Relaxed surfaces of TaS2Tl2Cd (R3m)

Miller indices refer to the conventional cell with roughly a = 3.3 Å, c = 42.4 Å. A slab's termination, or an adsorbate's site, needn't be the most stable one. Unless it was free, the lattice is the bulk crystal's, which may come from another functional.

A (0001) slab (1 Cd, 2 S, 1 Ta and 2 Tl atoms), relaxed in r2SCAN+rVV10 with the first 2 atoms held:
6
Lattice="3.3105 0 0 -1.6552 2.867 0 0 0 26.6833" pbc="T T F"
S 1.655 0.956 13.219
Ta 0 1.911 14.773
Cd 0 0 7.463
Tl 1.655 0.956 10.342
S 1.655 0.956 16.332
Tl 1.655 0.956 19.149
